Relaxed crystal structures

SmLu3 (P63/mmc), relaxed in r2SCAN:
{"group": "P6_3/mmc", "cell": {"a": 7.085, "c": 5.651}, "sites": [["Sm", "2c", "1/3", "2/3", 0.25], ["Lu", "6h", 0.8358, 0.6716, 0.25]]}
